Relaxed structures: F-43m ThNiSn(110) on I4/mcm RbN3(101)

2 cells of ThNiSn(110) on 2 of RbN3(101), with [001] along [010]; the film is strained by +4.4% and −4.4% in the plane and −0.5% along its normal. The learned potential PET-MAD placed the film on the substrate, for up to three pairs of terminations. DFT then relaxed up to 6 Å on each side of the interface, with the rest of the substrate held and the rest of the film rigid, and the same atoms of each slab alone.

The interface (48 N, 20 Ni, 16 Rb, 20 Sn and 20 Th atoms), relaxed in r2SCAN+rVV10:
124
Lattice="3.4005 5.2499 0 -8.1051 5.2499 0 0 0 56" pbc="T T F"
N -3.199 2.929 6.974
N -0.786 7.941 7.546
N -1.792 7.692 8.125
Rb -1.526 4.804 8.415
Rb -3.767 9.748 8.534
N 1.508 5.396 9.205
N -4.399 5.532 9.241
N 1.501 6.443 9.74
N -4.386 6.544 9.829
N -1.9 2.239 10.282
N -4.384 7.564 10.422
Rb -4.815 3.124 10.996
Rb 0.875 3.181 11.078
N -6.877 5.437 11.454
N -1.071 5.417 11.507
N -7.741 5.02 12.134
N -1.957 5.003 12.158
N -2.843 4.587 12.81
N 2.902 4.604 12.817
Rb -2.48 1.607 13.398
Rb -4.832 6.856 13.398
N 0.396 2.473 13.952
N -1.956 7.723 13.952
N -5.357 3.47 14.589
N 0.396 3.47 14.589
N -5.357 4.466 15.226
N 0.396 4.466 15.226
Rb -0.128 0.083 15.78
Rb -2.48 5.333 15.78
N -2.095 2.353 16.335
N -4.447 7.603 16.335
N -3.004 1.946 16.972
N -5.357 7.196 16.972
N -6.266 6.788 17.609
N -0.513 6.788 17.609
Rb -5.881 3.809 18.163
Rb -0.128 3.809 18.163
N -3.004 4.676 18.717
N 2.748 4.676 18.717
N -0.652 0.422 19.355
N -3.004 5.672 19.355
N -0.652 1.419 19.992
N -3.004 6.669 19.992
Rb -3.528 2.285 20.546
Rb -5.881 7.535 20.546
N 0.274 4.525 21.066
N -5.487 4.639 21.078
N -0.618 4.065 21.682
N -6.394 4.233 21.71
N -1.508 3.607 22.296
N -3.897 9.076 22.345
Rb 2.252 5.864 22.945
Rb -3.463 6.178 22.989
N -0.505 6.481 23.528
N -6.668 7.464 23.827
N -0.684 7.619 23.786
N -4.262 3.503 24.023
N 1.502 3.05 24.641
Rb -1.566 3.973 25.203
N 1.536 3.913 25.455
Rb -6.269 4.858 25.475
N -3.061 6.296 25.889
N -3.812 7.354 25.917
N -4.542 7.593 27.041
Th 1.905 3.683 28.01
Th -2.518 6.522 28.128
Sn 0.01 1.23 28.348
Sn -4.079 3.871 28.416
Ni -1.358 3.614 28.502
Ni -5.298 6.336 28.489
Ni 2.46 5.018 30.533
Sn -0.366 5.064 30.475
Th -2.101 2.429 30.559
Th -6.214 4.983 30.628
Sn -4.494 7.63 30.602
Ni -1.582 7.673 30.591
Sn -0.089 1.095 32.857
Sn -4.141 3.72 32.857
Ni -1.258 3.731 32.857
Th 1.605 3.712 32.856
Th -2.447 6.337 32.856
Ni -5.311 6.356 32.857
Th -2.121 2.4 35.158
Th -6.174 5.025 35.158
Sn -0.415 5.032 35.159
Ni 2.468 5.044 35.158
Sn -4.467 7.657 35.159
Ni -1.584 7.669 35.158
Sn -0.089 1.095 37.46
Sn -4.141 3.72 37.46
Ni -1.258 3.731 37.459
Th 1.605 3.712 37.459
Th -2.447 6.337 37.459
Ni -5.311 6.356 37.459
Th -2.121 2.4 39.76
Th -6.174 5.025 39.76
Sn -0.415 5.032 39.761
Ni 2.468 5.044 39.761
Sn -4.467 7.657 39.761
Ni -1.584 7.669 39.761
Sn -0.089 1.095 42.063
Sn -4.141 3.72 42.063
Ni -1.258 3.731 42.062
Th 1.605 3.712 42.062
Th -2.447 6.337 42.062
Ni -5.311 6.356 42.062
Th -2.121 2.4 44.363
Th -6.174 5.025 44.363
Sn -0.415 5.032 44.364
Ni 2.468 5.044 44.364
Sn -4.467 7.657 44.364
Ni -1.584 7.669 44.364
Sn -0.077 1.114 46.653
Sn -4.129 3.739 46.653
Ni -1.28 3.709 46.652
Th 1.618 3.735 46.673
Ni -5.333 6.333 46.652
Th -2.435 6.359 46.673
Ni 2.421 4.98 48.77
Ni -1.632 7.605 48.77
Th -2.096 2.448 48.874
Th -6.148 5.073 48.874
Sn -0.377 5.101 48.958
Sn -4.429 7.726 48.958

The strained slab of F-43m ThNiSn(110) alone (20 Ni, 20 Sn and 20 Th atoms), relaxed in r2SCAN+rVV10:
60
Lattice="3.4005 5.2499 0 -8.1051 5.2499 0 0 0 34.56" pbc="T T F"
Sn 0.021 1.268 6.941
Sn -4.032 3.893 6.941
Th 1.703 3.866 6.986
Th -2.349 6.491 6.986
Ni -1.184 3.849 7.194
Ni -5.237 6.474 7.194
Th -2.045 2.518 9.212
Th -6.098 5.143 9.212
Ni 2.489 5.077 9.201
Ni -1.564 7.702 9.201
Sn -0.335 5.159 9.259
Sn -4.388 7.784 9.259
Sn -0.037 1.177 11.527
Sn -4.089 3.802 11.527
Ni -1.206 3.813 11.527
Th 1.657 3.794 11.527
Ni -5.259 6.438 11.527
Th -2.395 6.419 11.527
Th -2.069 2.482 13.828
Th -6.122 5.107 13.828
Sn -0.363 5.114 13.829
Ni 2.52 5.125 13.828
Sn -4.415 7.739 13.829
Ni -1.532 7.75 13.828
Sn -0.037 1.177 16.13
Sn -4.089 3.802 16.13
Ni -1.206 3.813 16.13
Th 1.657 3.794 16.13
Ni -5.259 6.438 16.13
Th -2.395 6.419 16.13
Th -2.069 2.482 18.431
Th -6.122 5.107 18.431
Sn -0.363 5.114 18.432
Ni 2.52 5.125 18.431
Sn -4.415 7.739 18.432
Ni -1.532 7.75 18.431
Sn -0.037 1.177 20.733
Sn -4.089 3.802 20.733
Ni -1.206 3.813 20.732
Th 1.657 3.794 20.732
Ni -5.259 6.438 20.732
Th -2.395 6.419 20.732
Th -2.069 2.482 23.034
Th -6.122 5.107 23.034
Sn -0.363 5.114 23.034
Ni 2.52 5.125 23.034
Sn -4.415 7.739 23.034
Ni -1.532 7.75 23.034
Sn -0.024 1.196 25.323
Sn -4.077 3.821 25.323
Ni -1.228 3.79 25.322
Th 1.67 3.816 25.344
Ni -5.281 6.415 25.322
Th -2.383 6.441 25.344
Ni 2.473 5.061 27.441
Ni -1.58 7.686 27.441
Th -2.044 2.53 27.544
Th -6.096 5.155 27.544
Sn -0.325 5.182 27.628
Sn -4.377 7.807 27.628

The interface (48 N, 20 Ni, 16 Rb, 20 Sn and 20 Th atoms), relaxed in r2SCAN+rVV10:
124
Lattice="3.4005 5.2499 0 -8.1051 5.2499 0 0 0 56" pbc="T T F"
Rb -1.238 1.182 6.878
N 2.165 3.607 7.229
N -3.223 3.016 7.56
N 1.46 2.994 7.934
N -4.164 2.733 8.204
N 0.737 2.375 8.633
N -1.706 7.695 8.844
Rb -1.554 4.756 9.304
Rb -3.715 9.84 9.317
N 1.428 5.586 9.703
N -4.315 5.482 10.061
N -1.959 1.299 10.382
N -4.318 6.522 10.598
N -1.947 2.257 11.06
N -4.326 7.566 11.147
Rb 0.926 3.149 11.656
Rb -1.435 8.364 11.766
N -6.813 5.402 12.277
N -1.054 5.392 12.28
N -7.709 4.993 12.918
N -1.956 4.993 12.918
N -2.866 4.586 13.555
N 2.887 4.586 13.555
Rb -2.48 1.607 14.109
Rb -4.832 6.856 14.109
N 0.396 2.473 14.664
N -1.956 7.723 14.664
N -5.357 3.47 15.301
N 0.396 3.47 15.301
N -5.357 4.466 15.938
N 0.396 4.466 15.938
Rb -0.128 0.083 16.492
Rb -2.48 5.333 16.492
N -2.095 2.353 17.046
N -4.447 7.603 17.046
N -3.004 1.946 17.683
N -5.357 7.196 17.683
N -6.266 6.788 18.321
N -0.513 6.788 18.321
Rb -5.881 3.809 18.875
Rb -0.128 3.809 18.875
N -3.004 4.676 19.429
N 2.748 4.676 19.429
N -0.652 0.422 20.066
N -3.004 5.672 20.066
N -0.654 1.404 20.715
N -2.997 6.66 20.704
Rb -5.841 7.528 21.229
Rb -0.15 7.543 21.276
N 0.111 4.531 21.774
N -5.328 4.643 21.922
N -0.747 4.077 22.442
N -6.288 4.192 22.441
N -3.843 8.994 22.957
N -1.598 3.623 23.116
Rb 2.161 5.646 23.575
Rb -3.639 6.182 24.077
N -6.488 7.454 24.132
N -0.627 6.928 24.298
N 0.979 1.811 25.024
N -3.895 2.572 25.04
N -3.751 3.48 25.783
N 0.285 1.426 25.902
Rb -0.769 4.313 25.862
Th -4.091 3.653 28.327
Th 0.02 1.043 28.357
Sn -2.395 6.335 28.386
Sn 1.744 3.743 28.468
Ni 0.535 6.299 28.611
Ni -3.559 8.91 28.617
Ni -3.259 4.937 30.644
Ni 0.806 2.328 30.676
Sn -2.031 2.388 30.669
Sn -6.087 4.995 30.679
Th -0.362 5 30.656
Th -4.399 7.597 30.678
Th -0.043 1.019 32.956
Th -4.096 3.644 32.956
Sn 1.663 3.652 32.957
Sn -2.39 6.277 32.957
Ni 0.494 6.288 32.956
Ni -3.559 8.913 32.956
Sn -2.063 2.34 35.258
Ni 0.82 2.351 35.257
Sn -6.116 4.965 35.258
Ni -3.233 4.976 35.257
Th -0.369 4.957 35.257
Th -4.422 7.582 35.257
Th -0.043 1.019 37.559
Th -4.096 3.644 37.559
Sn 1.663 3.652 37.559
Sn -2.39 6.277 37.559
Ni 0.494 6.288 37.559
Ni -3.559 8.913 37.559
Sn -2.063 2.34 39.861
Ni 0.82 2.351 39.86
Sn -6.116 4.965 39.861
Ni -3.233 4.976 39.86
Th -0.369 4.957 39.86
Th -4.422 7.582 39.86
Th -0.043 1.019 42.161
Th -4.096 3.644 42.161
Sn 1.663 3.652 42.162
Sn -2.39 6.277 42.162
Ni 0.494 6.288 42.162
Ni -3.559 8.913 42.162
Sn -2.063 2.34 44.464
Ni 0.82 2.351 44.463
Sn -6.116 4.965 44.464
Ni -3.233 4.976 44.463
Th -0.369 4.957 44.463
Th -4.422 7.582 44.463
Th -0.031 1.042 46.773
Th -4.083 3.667 46.773
Sn 1.675 3.671 46.752
Sn -2.377 6.296 46.752
Ni 0.472 6.266 46.751
Ni -3.581 8.89 46.751
Ni 0.772 2.287 48.87
Ni -3.28 4.912 48.87
Th -0.344 5.005 48.973
Th -4.396 7.63 48.973
Sn -2.026 2.408 49.057
Sn -6.078 5.032 49.057
